Relaxed structures: Al3Ga on amorphous Al2O3

The learned potential PET-MAD made the oxide and the electrode by melting and quenching. DFT then relaxed the atoms toward forces of 0.1 eV/Å.

A periodic stack of oxide and electrode (Al111Ga17O87), relaxed in r2SCAN:
215
Lattice="10.5 0 0 0 10.5 0 0 0 28.3926" pbc="T T T"
O 8.511 2.257 0.155
O 0.451 6.536 0.345
O 6.052 6.531 0.353
O 8.477 8.183 0.387
Al 1.211 2.855 0.491
O 8.683 5.649 0.538
Al 8.09 9.999 0.476
O 3.986 10.065 0.553
O 3.008 2.391 0.698
Al 4.353 1.202 0.751
O 10.281 3.791 1.136
Al 4.778 5.575 1.083
O 1.414 9.299 1.055
Al 7.059 7.617 1.256
O 0.583 1.319 1.448
O 3.176 6.189 1.453
O 6.601 9.249 1.514
Al 10.113 5.478 1.689
Al 8.885 2.182 1.905
O 8.245 0.483 1.988
O 5.494 1.307 2.093
O 7.524 3.291 2.488
O 5.472 4.819 2.471
Al 1.687 9.361 2.764
Al 6.593 10.468 2.771
O 0.816 6.042 2.908
O 7.033 6.874 2.869
Al 7.353 5.016 3.028
Al 2.499 6.348 3.038
Al 0.664 1.142 3.219
Al 6.121 2.476 3.254
O 9.072 5.404 3.275
O 2.372 0.362 3.424
O 9.873 2.347 3.406
O 0.091 9.892 3.477
O 2.432 8.013 3.678
O 3.049 4.992 4.017
Al 4.876 4.801 4.144
O 5.737 9.307 4.053
O 6.883 1.142 4.185
Al 6.271 7.627 4.247
O 4.783 3.018 4.308
Al 10.292 6.018 4.378
O 6.723 4.617 4.673
O 4.95 6.532 4.722
O 1.107 1.828 5.034
Al 10.232 2.917 5.033
Al 10.282 9.349 5.116
Al 2.313 0.602 5.207
O 0.125 7.577 5.176
O 0.469 4.571 5.261
Al 2.11 8.074 5.505
Al 2.227 4.771 5.585
Al 5.026 9.905 5.609
O 7.224 7.686 5.73
O 3.966 0.841 5.76
Al 7.539 1.152 5.836
O 1.426 9.679 5.822
O 8.887 10.118 5.847
O 8.726 2.577 5.851
Al 4.613 2.501 6.009
Al 7.464 3.837 6.11
O 2.557 6.455 6.13
O 3.894 8.609 6.071
Al 4.294 6.914 6.347
O 6.325 2.507 6.459
O 3.328 3.704 6.457
O 6.47 10.278 6.557
Al 7.758 9.096 6.741
O 8.138 5.118 6.989
Al 7.279 6.555 7.193
O 5.509 6.311 7.434
O 8.1 7.922 7.996
Al 2.922 3.688 8.347
Al 1.066 1.993 9.075
Al 4.97 5.616 9.107
Ga 2.359 6.106 9.243
Ga 5.065 2.871 9.379
Ga 4.701 0.244 9.615
Ga 9.515 0.181 9.634
Al 7.295 1.496 9.561
Al 8.757 8.063 9.704
Ga 0.886 8.039 9.789
Al 7.225 4.365 10.02
Ga 4.217 8.073 10.086
Al 2.046 10.296 10.171
Al 9.428 3.077 10.491
Ga 1.261 4.27 10.639
Al 6.829 9.646 10.822
Al 6.577 6.871 10.909
Al 3.054 2.182 11.031
Al 9.211 5.989 11.561
Al 4.948 4.351 11.706
Ga 2.429 6.55 12.069
Al 8.497 0.972 12.295
Ga 0.319 10.364 12.466
Ga 3.494 10.414 12.637
Ga 0.19 7.743 12.895
Al 4.897 7.855 12.917
Al 7.87 8.255 13.027
Ga 6.744 2.865 13.094
Al 1.673 3.722 13.18
Al 6.106 0.015 13.282
Al 9.325 3.738 13.348
Al 6.975 5.627 13.357
Al 4.096 2.51 13.517
Al 3.952 5.387 14.029
Al 1.799 9.587 14.512
Al 0.326 1.597 14.761
Al 8.38 10.324 14.987
Al 4.236 0.523 15.483
Ga 0.98 7.22 15.492
Ga 8.512 7.511 15.564
Al 3.685 7.92 15.614
Ga 8.268 2.373 15.658
Al 0.43 4.578 15.723
Al 5.584 3.201 15.772
Al 6.153 8.878 15.833
Al 2.611 2.949 15.922
Al 5.8 6.012 16.036
Al 8.306 4.949 16.073
Al 10.312 9.345 16.545
Al 2.834 5.536 16.675
Al 1.899 0.624 17.095
Al 6.593 0.791 17.179
Ga 9.45 2.085 17.908
Al 4.326 9.752 17.937
Al 9.828 4.924 18.419
Al 1.954 8.034 18.373
Al 5.059 4.084 18.505
Al 7.355 6.102 18.479
Al 4.627 6.731 18.533
Al 6.715 8.794 18.847
Ga 2.708 2.682 18.868
Al 10.423 10.259 19.061
Al 1.885 5.327 19.236
Al 9.684 7.612 19.19
Al 7.902 0.646 19.545
Al 7.584 3.471 19.506
Al 5.147 1.575 19.578
Al 2.469 0.155 19.746
Al 0.221 2.758 19.99
Al 4.133 8.577 20.326
O 2.038 5.7 21.013
O 9.746 7.409 21.058
O 5.399 1.611 21.336
O 7.602 4.004 21.314
O 4.782 4.202 21.483
O 6.854 6.779 21.723
Al 6.319 5.137 21.794
Al 0.621 6.521 21.793
Al 6.642 0.372 21.98
Al 9.28 3.728 21.978
Al 3.247 4.885 22.063
Al 8.345 7.714 22.098
O 7.423 9.213 22.167
Al 5.795 8.291 22.412
O 10.344 5.1 22.498
Al 5.584 2.838 22.644
O 5.201 9.971 22.849
O 3.821 6.205 23.081
O 7.042 1.706 23.17
O 2.318 3.877 23.201
O 1.15 7.466 23.175
O 6.06 4.515 23.508
O 9.214 3.358 23.733
O 8.809 7.314 23.76
O 4.445 2.123 23.869
Al 4.224 0.295 23.966
Al 0.523 4.33 24.009
O 6.023 7.544 24.038
Al 2.514 6.739 24.215
O 2.505 0.595 24.361
Al 2.638 2.553 24.418
Al 5.299 5.924 24.375
Al 8.062 2.255 24.501
Al 10.367 7.337 24.663
O 0.992 2.883 24.942
O 0.997 5.862 24.942
O 2.872 8.389 25.022
Al 7.582 7.424 25.122
O 0.107 9.164 25.136
Al 1.777 9.762 25.316
O 9.225 1.215 25.454
O 3.885 6.087 25.482
O 5.025 0.282 25.552
O 7.675 9.204 25.629
Al 5.057 2.045 25.782
O 6.795 2.397 25.773
O 6.62 6.011 25.804
O 3.522 2.927 25.966
Al 9.237 10.001 25.983
Al 10.351 2.473 26.169
O 9.239 7.128 26.195
Al 3.942 7.632 26.255
Al 6.184 9.791 26.45
O 9.559 3.925 26.596
O 5.311 8.397 26.848
O 1.852 10.035 27.063
Al 6.189 5.385 27.345
O 0.781 1.844 27.486
Al 6.968 2.173 27.613
O 2.832 7.487 27.633
O 6.987 0.301 27.666
O 5.108 2.101 27.721
Al 3.524 3.41 27.661
O 9.595 10.148 27.741
O 7.044 3.991 27.83
O 4.556 4.814 27.915
Al 9.429 6.979 27.916
O 1.992 4.341 28.022
Al 8.814 3.999 28.137
Al 0.658 0.232 28.328
Al 2.081 6.056 28.341
Al 2.749 9.136 28.292

A periodic stack of oxide and electrode (Al111Ga17O87), relaxed in r2SCAN:
215
Lattice="10.5 0 0 0 10.5 0 0 0 27.676" pbc="T T T"
O 4.913 0.658 0.022
O 9.95 0.658 0.123
O 7.262 2.339 0.329
O 2.43 1.458 0.447
O 6.825 7.405 0.433
O 2.233 9.561 0.551
Al 2.17 7.668 0.803
Al 8.311 1.013 0.912
O 4.05 7.668 1.005
Al 0.41 9.77 0.959
O 5.176 3.467 1.119
Al 6.92 4.105 1.134
O 0.244 2.949 1.247
Al 1.392 4.471 1.338
O 2.139 6.144 1.733
O 0.571 8.124 1.698
Al 2.645 0.418 1.898
O 10.284 5.22 1.905
Al 7.157 7.18 2.187
O 6.55 5.554 2.257
Al 9.629 3.656 2.371
O 0.926 0.265 2.495
O 8.665 0.655 2.546
Al 4.16 3.248 2.54
O 7.909 3.626 2.509
O 2.598 3.99 2.581
Al 10.465 6.792 2.657
Al 4.353 8.062 2.695
O 3.719 1.585 2.945
O 8.736 7.287 3.012
O 6.091 8.371 3.027
O 3.63 9.639 2.995
Al 10.09 0.965 3.475
Al 2.551 5.558 3.483
O 10.062 2.744 3.813
Al 6.941 4.61 3.84
O 3.972 6.667 3.774
O 5.103 3.978 3.898
O 1.046 6.35 4.025
Al 4.203 0.405 4.129
O 5.967 0.414 4.596
O 8.937 5.182 4.626
Al 6.371 9.187 4.628
O 6.711 6.248 4.791
Al 8.441 6.899 4.819
O 7.394 3.22 5.03
Al 9.144 3.541 5.128
O 2.57 4.383 5.085
O 9.915 0.359 5.152
Al 5.057 6.695 5.225
O 7.869 8.707 5.271
Al 4.251 3.949 5.479
Al 6.58 1.808 5.646
O 9.944 7.624 5.624
O 5.035 8.444 5.582
O 3.425 0.182 5.681
Al 1.024 6.868 5.706
Al 9.436 9.289 5.848
O 2.339 7.904 5.954
O 4.914 2.401 6.053
Al 1.37 3.86 6.342
O 10.272 2.959 6.363
O 4.654 5.426 6.387
Al 3.492 9.035 6.495
O 7.872 1.354 6.805
O 0.844 5.501 6.849
Al 9.772 1.216 6.914
Al 3.727 1.384 7.011
O 2.403 2.615 7.052
O 9.945 9.912 7.413
Al 4.723 5.66 8.227
Al 7.567 1.718 8.606
Al 0.528 5.988 8.617
Al 1.932 2.137 8.839
Al 0.251 9.034 8.789
Al 2.868 10.158 8.899
Al 6.285 7.549 9.026
Ga 2.803 7.565 9.041
Ga 6.381 3.988 9.237
Ga 8.781 7.252 9.225
Al 5.082 1.331 9.338
Ga 8.923 4.524 9.473
Ga 2.602 4.62 9.495
Al 9.939 1.993 9.686
Al 7.16 9.967 9.861
Al 4.698 9.103 10.532
Al 1.147 0.133 10.995
Ga 9.396 9.114 11.148
Al 3.394 2.356 11.194
Ga 4.684 4.969 11.201
Ga 1.358 5.515 11.66
Ga 7.266 4.518 11.782
Al 9.323 6.374 11.865
Al 5.728 0.821 12.014
Ga 9.93 3.591 12.004
Al 6.288 7.143 11.96
Al 3.517 7.235 12.194
Ga 9.512 0.968 12.371
Al 0.913 8.112 12.536
Ga 3.316 10.165 12.548
Al 7.477 9.481 13.029
Ga 5.052 3.189 13.144
Ga 1.763 3.052 13.217
Al 7.718 2.515 13.414
Al 1.112 0.255 13.86
Al 7.936 6.653 14.124
Al 2.399 5.584 14.163
Al 5.102 6.895 14.453
Al 2.591 8.405 14.696
Al 6.394 0.654 15.014
Al 10.196 4.516 14.993
Al 10.279 8.405 15.069
Al 3.528 0.796 15.179
Al 9.255 0.485 15.302
Al 5.107 2.95 15.726
Al 1.122 2.199 15.751
Al 7.587 8.799 15.81
Ga 4.878 9.069 15.877
Al 8.156 2.87 16.064
Al 6.653 5.297 16.159
Ga 3.955 5.413 16.379
Al 1.248 6.428 16.441
Al 9.021 6.388 16.741
Al 1.414 10.032 16.693
Al 3.148 3.09 17.747
Al 0.634 3.992 17.682
Al 7.282 0.258 17.884
Al 9.849 1.525 18.049
Al 9.617 9.091 17.977
Al 4.533 9.561 18.296
Al 4.822 6.94 18.486
Al 5.095 1.713 18.752
Al 7.475 2.932 18.761
Al 7.43 5.704 18.923
Ga 2.506 5.662 18.962
Al 1.959 8.523 18.952
Al 10.456 6.614 19.067
Al 7.086 8.386 19.072
Al 5.018 4.398 19.308
Al 9.602 4.166 19.711
Al 3.344 0.16 20.464
O 1.977 9.478 20.572
O 4.737 1.526 20.673
O 7.473 8.43 20.864
O 7.474 0.58 20.995
O 4.789 4.089 21.128
O 2.313 1.563 21.246
Al 8.76 1.917 21.186
O 10.11 3.252 21.187
O 9.924 0.532 21.266
Al 8.568 9.714 21.428
Al 7.434 6.735 21.538
O 4.602 9.742 21.524
Al 5.862 0.519 21.628
Al 3.727 2.718 21.623
Al 0.692 9.909 21.66
Al 1.121 2.75 21.911
O 5.552 6.823 21.896
O 10.044 8.577 21.873
O 2.391 3.962 22.18
O 7.273 4.918 22.257
Al 5.533 5.114 22.307
Al 4.675 8.247 22.429
O 8.402 2.252 22.985
O 6.111 1.108 23.216
O 8.035 7.172 23.231
O 8.263 9.75 23.228
O 4.009 2.522 23.43
Al 8.221 3.975 23.405
O 1.116 10.179 23.403
O 3.234 8.205 23.46
Al 9.364 8.302 23.488
O 0.736 2.422 23.634
Al 3.253 4.083 23.727
O 4.772 4.999 23.905
O 5.604 8.723 23.871
Al 7.777 0.806 24.03
O 9.647 4.667 24.17
Al 1.76 8.736 24.208
Al 0.471 0.926 24.535
O 0.273 7.827 24.505
Al 6.959 7.835 24.488
Al 5.129 1.655 24.616
Al 0.514 3.792 24.745
O 2.101 4.64 24.92
Al 4.192 9.152 24.949
O 7.352 4.039 24.954
O 9.344 0.508 25.087
O 4.041 0.411 25.239
O 6.659 0.773 25.491
Al 5.737 4.775 25.495
O 6.51 6.488 25.567
O 8.163 8.42 25.667
O 2.533 9.132 25.707
O 5.125 3.044 25.918
O 1.425 1.202 25.954
Al 8.797 4.416 26.037
O 10.192 3.274 26.236
Al 0.182 7.356 26.242
O 9.438 6.141 26.427
O 5.207 8.727 26.393
Al 2.665 5.293 26.535
Al 9.031 9.928 26.503
O 4.4 5.718 26.617
Al 2.807 0.264 26.721
Al 7.812 6.75 26.793
Al 6.106 10.225 26.822
O 1.744 6.801 26.879
O 10.304 8.84 27.076
O 7.553 4.913 27.346
Al 5.146 7.226 27.347
Al 0.878 2.249 27.418
O 1.974 4.011 27.434
Al 5.515 2.285 27.508
O 7.652 10.121 27.66

A periodic stack of oxide and electrode (Al111Ga17O87), relaxed in r2SCAN:
215
Lattice="10.5 0 0 0 10.5 0 0 0 28.3802" pbc="T T T"
O 8.998 8.579 0.091
O 0.609 0.142 0.244
O 6.344 7.7 0.362
Al 7.226 9.207 0.436
O 6.46 0.396 0.45
O 8.69 1.95 0.463
Al 7.104 6.224 0.814
Al 9.993 7.401 0.944
Al 10.194 1.296 1.07
Al 4.05 6.251 1.409
Al 2.762 1.748 1.534
O 5.684 5.404 1.603
Al 2.475 8.988 1.558
O 8.615 6.585 1.792
Al 7.571 1.096 1.858
O 1.01 7.865 1.851
O 1.042 2.076 2.026
O 3.613 3.095 2.098
O 3.824 7.924 2.225
O 7.538 9.721 2.168
O 2.842 0.104 2.304
O 6.649 2.528 2.27
O 2.781 5.527 2.436
O 9.34 0.981 2.616
Al 6.107 4.064 2.833
Al 1.553 6.607 3.082
O 0.063 5.701 3.444
Al 3.16 4 3.489
Al 8.784 6.129 3.501
Al 0.186 1.536 3.552
O 7.574 4.774 3.721
Al 7.469 9.192 3.829
O 4.803 4.539 4
Al 4.189 8.089 4.041
Al 2.918 0.516 4.056
O 8.663 7.817 4.169
O 6.047 8.161 4.225
O 2.261 7.626 4.332
O 1.161 0.323 4.498
O 3.298 2.189 4.49
O 10.412 2.858 4.614
O 7.561 0.182 4.743
O 3.98 9.778 4.663
O 2.059 4.687 4.81
Al 0.249 4.609 4.905
O 6.154 2.816 5.489
Al 7.596 4.368 5.525
O 9.191 5.617 5.502
O 4.35 6.968 5.531
Al 4.822 5.273 5.594
Al 7.301 1.483 5.849
Al 4.447 2.468 5.849
Al 9.153 7.457 5.845
Al 6.114 7.536 5.952
O 6.467 5.668 6.071
Al 1.958 7.661 6.077
O 0.197 8.307 6.058
Al 0.822 10.023 6.102
O 8.44 2.901 6.221
Al 10.147 2.547 6.437
O 3.927 4.062 6.536
Al 4.101 9.925 6.492
O 2.407 9.316 6.615
O 0.553 4.016 6.69
Al 2.225 4.552 6.692
O 7.739 8.074 6.668
O 4.281 1.076 6.804
O 0.036 0.877 6.918
O 5.47 8.933 6.939
O 2.099 6.273 7.133
O 7.308 0.634 7.399
Al 7.02 9.373 7.785
Al 0.089 0.716 8.87
Al 2.281 6.389 9.035
Al 7.622 1.311 9.065
Ga 1.813 2.827 9.376
Ga 5.618 6.397 9.483
Al 0.96 8.748 9.489
Ga 4.892 1.915 9.71
Al 6.99 3.959 9.741
Ga 3.796 8.453 9.737
Al 3.952 4.372 9.79
Ga 10.456 5.449 9.82
Al 8.182 6.656 9.823
Ga 8.77 9.276 9.775
Al 2.676 0.316 10.077
Al 9.585 2.884 10.103
Al 5.947 9.85 10.306
Al 1.268 6.991 11.68
Al 0.166 10.119 11.691
Al 6.942 1.707 11.764
Al 4.027 6.345 11.774
Al 1.265 2.094 11.918
Al 6.735 6.413 12.258
Al 4.958 3.779 12.449
Al 4.59 0.683 12.549
Al 9.384 6.009 12.517
Al 8.022 9.769 12.462
Ga 1.237 4.498 12.896
Ga 5.283 8.618 12.935
Al 9.296 1.745 13.016
Ga 7.576 4.026 13.144
Al 2.096 10.429 13.488
Al 10.317 8.295 13.598
Ga 2.774 7.842 13.666
Al 3.167 2.429 14.158
Al 3.443 5.212 14.331
Al 6.353 1.768 14.532
Al 7.608 8.146 14.52
Al 9.844 4.07 14.775
Al 6.052 5.795 15.065
Ga 9.065 1.555 15.686
Al 1.604 6.569 15.866
Al 9.388 6.576 15.873
Al 9.783 9.46 15.95
Al 1.316 1.127 15.96
Ga 5.162 8.415 15.991
Al 2.522 9.153 16.001
Al 1.874 3.848 16.111
Al 4.468 0.704 16.333
Al 4.797 3.486 16.316
Al 7.607 3.839 16.339
Al 7.148 10.282 16.456
Al 4.146 6.126 17.162
Al 7.135 6.716 17.443
Al 10.2 3.439 17.674
Ga 9.485 7.935 18.303
Ga 0.934 9.972 18.298
Al 1.732 7.511 18.449
Al 2.131 2.019 18.611
Al 7.316 1.684 18.712
Al 5.16 8.351 18.844
Ga 4.729 1.45 18.936
Al 1.819 4.739 18.904
Ga 7.952 4.29 18.96
Ga 7.589 9.488 19.033
Al 4.454 4.031 19.098
Al 9.944 1.281 19.253
Al 10.045 5.836 19.637
Al 3.174 9.967 19.597
Al 6.229 5.939 19.893
Al 3.621 6.407 19.986
O 9.845 1.023 21.114
Al 8.735 9.967 21.254
O 9.725 6.207 21.407
O 10.438 9.192 21.405
O 2.677 9.883 21.419
Al 8.361 2.232 21.462
O 6.944 6.165 21.575
O 3.345 6.706 21.772
Al 0.98 0.084 21.898
O 1.635 1.907 21.952
O 7.166 3.543 22.044
O 9.557 3.501 22.043
Al 8.38 4.989 22.004
O 7.612 0.663 22.129
O 5.018 1.468 22.095
Al 3.581 8.496 22.129
O 5.394 8.919 22.056
Al 9.895 7.775 22.237
Al 3.335 1.976 22.36
O 3.935 3.704 22.443
Al 6.695 7.71 22.372
O 8.256 8.517 22.393
Al 5.999 0.069 22.55
Al 5.636 3.087 22.68
Al 0.626 3.181 22.724
Al 3.117 5.26 22.895
O 1.338 4.826 23.064
O 8.769 5.627 23.716
O 0.398 7.504 23.707
O 0.955 10.269 23.658
O 3.223 8.353 23.837
O 3.222 1.419 24.046
Al 0.1 5.796 24.017
O 6.29 7.318 24.079
O 5.717 10.387 24.272
O 0.583 2.576 24.385
O 5.89 2.626 24.367
O 3.927 5.678 24.352
Al 4.469 7.277 24.604
Al 1.498 8.699 24.74
Al 1.638 0.992 24.788
Al 7.503 6.236 24.876
Al 4.732 1.344 24.973
O 6.6 5.061 25.674
O 0.311 5.258 25.675
O 2.283 10.047 25.746
Al 5.757 3.626 25.843
Al 5.905 9.571 25.851
Al 0.504 3.366 26.02
O 4.164 2.906 26.059
O 8.63 6.871 26.117
O 2.13 7.316 26.078
O 4.795 8.17 26.124
O 0.057 9.095 26.191
O 5.058 0.472 26.504
O 1.427 1.789 26.483
O 7.426 9.369 26.646
Al 8.977 8.552 26.689
O 9.411 3.603 26.787
Al 9.366 5.452 27.006
Al 2.835 2.686 27.113
Al 1.669 5.904 27.108
O 1.85 4.128 27.181
Al 3.406 7.908 27.172
Al 1.298 9.984 27.204
O 6.426 2.795 27.33
Al 5.39 1.417 27.932
Al 8.047 3.253 27.882
O 0.122 6.266 28.06
O 7.985 5.027 28.195
O 3.288 6.42 28.167
O 2.637 9.106 28.195
O 3.605 1.692 28.353

A periodic stack of oxide and electrode (Al111Ga17O87), relaxed in r2SCAN:
215
Lattice="10.5 0 0 0 10.5 0 0 0 27.7479" pbc="T T T"
Al 2.04 4.05 0.017
O 8.008 0.436 0.262
Al 7.457 6.999 0.439
Al 4.844 5.315 0.525
O 3.083 5.206 0.795
O 4.519 10.384 0.832
O 4.987 2.366 1.008
O 3.355 8.329 1.031
Al 1.707 7.544 1.15
O 0.263 6.325 1.227
Al 2.599 10.04 1.225
Al 6.572 3.089 1.322
Al 0.577 1.981 1.407
O 6.754 8.448 1.391
O 1.107 3.64 1.465
O 6.021 4.727 1.827
Al 5.001 8.529 1.794
O 1.088 9.144 1.823
Al 8.362 0.662 1.95
O 2.108 1.174 1.901
Al 5.215 0.896 2.218
O 7.96 6.546 2.26
O 6.927 1.633 2.381
O 9.752 1.654 2.487
Al 1.778 5.018 2.474
O 8.932 9.659 2.535
Al 9.713 6.151 2.671
O 2.219 6.711 2.694
Al 7.878 8.33 2.838
O 4.938 7.079 2.978
O 5.282 9.768 3.068
Al 2.718 2.229 3.23
O 2.963 3.978 3.288
Al 6.252 5.845 3.387
Al 0.253 9.081 3.46
O 4.303 1.618 3.594
O 0.274 5.064 3.59
O 9.653 7.618 3.695
Al 3.129 7.338 4.088
Al 10.181 1.476 4.24
O 1.347 2.002 4.283
O 1.864 8.708 4.307
O 7.198 8.322 4.484
O 5.346 4.912 4.607
Al 5.661 9.219 4.717
O 10.216 10.277 4.689
O 7.633 5.766 4.757
Al 3.69 4.484 4.852
O 8.826 2.188 5.078
O 2.576 5.854 5.142
Al 0.826 5.246 5.315
Al 8.681 7.245 5.276
O 4.139 8.438 5.258
O 5.946 0.309 5.446
Al 4.612 1.624 5.424
Al 7.31 1.462 5.776
O 6.121 2.736 5.76
O 3.426 3.012 5.76
Al 2.653 9.382 5.76
O 3.073 0.592 5.927
Al 6.72 4.508 5.883
O 10.228 6.396 6.002
Al 1.859 2.102 6.078
O 0.743 3.713 6.177
O 9.229 8.559 6.416
Al 9.778 10.273 6.516
O 0.299 1.31 6.627
Al 9.716 2.878 6.718
O 8.27 3.977 6.846
O 8.243 0.636 7.012
O 1.573 8.697 7.018
Al 0.003 7.612 7.312
Al 5.6 5.572 8.076
Al 7.992 4.304 8.614
Al 7.922 0.625 8.832
Al 1.952 8.805 8.837
Ga 3.46 2.202 9.002
Ga 6.218 9.181 9.185
Ga 9.287 6.572 9.322
Ga 9.997 9.556 9.341
Ga 9.915 2.492 9.408
Ga 1.578 6.058 9.435
Al 4.139 7.377 9.43
Al 6.03 2.512 9.568
Al 3.987 10.216 9.946
Al 1.466 0.743 9.996
Al 3.981 4.683 9.965
Al 6.711 6.423 10.258
Al 1.72 3.444 10.612
Al 8.193 8.636 10.928
Al 9.874 4.751 11.068
Al 8.285 2.336 11.437
Al 6.41 0.067 11.702
Al 0.287 9.182 11.893
Ga 6.153 4.245 12.009
Ga 3.695 7.483 12.139
Al 4.416 1.759 12.173
Ga 1.095 6.721 12.369
Ga 2.829 10.047 12.498
Ga 0.453 1.316 12.628
Al 3.52 4.275 12.67
Al 6.253 7.842 12.77
Al 0.838 3.969 13.164
Al 8.692 10.421 13.187
Ga 9.032 7.379 13.256
Al 8.458 4.45 13.397
Al 6.896 1.982 13.755
Al 2.633 1.679 14.302
Al 5.147 10.213 14.412
Ga 3.606 6.26 14.514
Ga 6.467 6.076 14.741
Al 0.984 6.362 15.085
Al 2.235 9.207 15.089
Al 7.361 8.706 15.316
Ga 4.979 2.337 15.638
Al 10.078 3.709 15.629
Al 8.568 1.013 15.723
Al 2.402 4.004 15.808
Al 10.096 9.099 15.761
Al 7.275 3.772 15.891
Al 8.922 6.376 16.015
Al 0.778 1.248 16.293
Al 4.544 8.195 16.317
Al 4.848 5.117 16.661
Al 3.552 0.464 16.86
Al 6.285 10.292 17.22
Al 1.249 6.191 17.861
Al 8.676 2.664 18.05
Al 6.649 7.168 18.074
Al 1.907 9.066 18.088
Al 0.772 3.424 18.241
Ga 9.925 8.119 18.227
Al 5.064 2.224 18.507
Ga 6.641 4.408 18.585
Al 9.198 5.283 18.579
Al 3.26 4.256 18.734
Al 3.773 6.972 18.678
Al 10.133 0.435 18.773
Al 3.968 10.349 19.393
Al 7.206 0.847 19.551
Al 8.048 8.887 19.752
Al 5.447 8.303 20.216
O 9.189 5.815 20.295
O 0.021 0.66 20.649
O 2.896 0.492 20.787
Al 10.139 7.299 20.803
Al 1.363 10.095 21.103
O 7.76 1.707 21.177
O 1.05 8.364 21.335
O 8.646 8.22 21.435
Al 9.496 1.749 21.551
Al 8.963 4.792 21.648
Al 3.537 1.846 21.687
O 10.127 3.428 21.668
O 4.933 2.968 21.778
O 0.702 6.024 21.881
O 5.797 7.692 21.903
Al 6.63 2.714 22.069
O 2.543 3.276 22.127
Al 1.128 4.288 22.205
O 7.477 4.191 22.288
Al 1.961 7.259 22.49
O 3.188 5.887 22.631
Al 4.036 4.3 22.688
Al 7.314 8.301 22.668
O 3.414 8.328 22.8
O 1.531 10.426 22.936
O 8.925 5.921 23.038
O 3.986 0.911 23.232
O 5.477 5.325 23.212
Al 4.633 6.971 23.155
O 9.437 1.129 23.253
O 7.137 9.86 23.276
Al 3.151 9.88 23.528
Al 7.248 5.527 23.612
O 6.567 2.002 23.731
Al 7.804 0.732 23.941
O 0.729 4.543 23.916
Al 10.371 6.138 24.031
Al 0.402 0.611 24.076
O 7.022 7.288 24.15
O 1.071 7.483 24.15
Al 4.908 1.904 24.351
O 4.234 3.547 24.383
O 1.046 1.996 25.008
O 4.702 6.709 25.084
Al 5.122 4.922 25.186
O 3.132 9.354 25.217
Al 0.345 3.614 25.324
O 6.936 4.828 25.259
O 0.523 10.086 25.5
O 9.576 5.88 25.554
Al 1.486 8.562 25.599
O 8.071 0.57 25.662
O 9.202 3.155 25.761
Al 6.168 7.562 25.815
O 4.687 1.265 25.994
O 5.705 9.286 26.29
Al 8.251 4.542 26.412
Al 1.318 1.042 26.518
Al 4.143 10.098 26.647
O 0.879 4.654 26.681
O 7.81 8.073 26.74
O 4.807 4.195 26.841
Al 7.4 9.79 26.787
Al 8.68 1.784 26.898
O 1.138 7.547 27.032
O 2.538 2.509 27.133
Al 10.364 6.16 27.148
Al 4.292 2.518 27.171
O 2.402 10.39 27.264
O 5.841 6.569 27.499
O 10.448 1.558 27.562
O 7.661 3.123 27.671
O 8.617 5.681 27.727
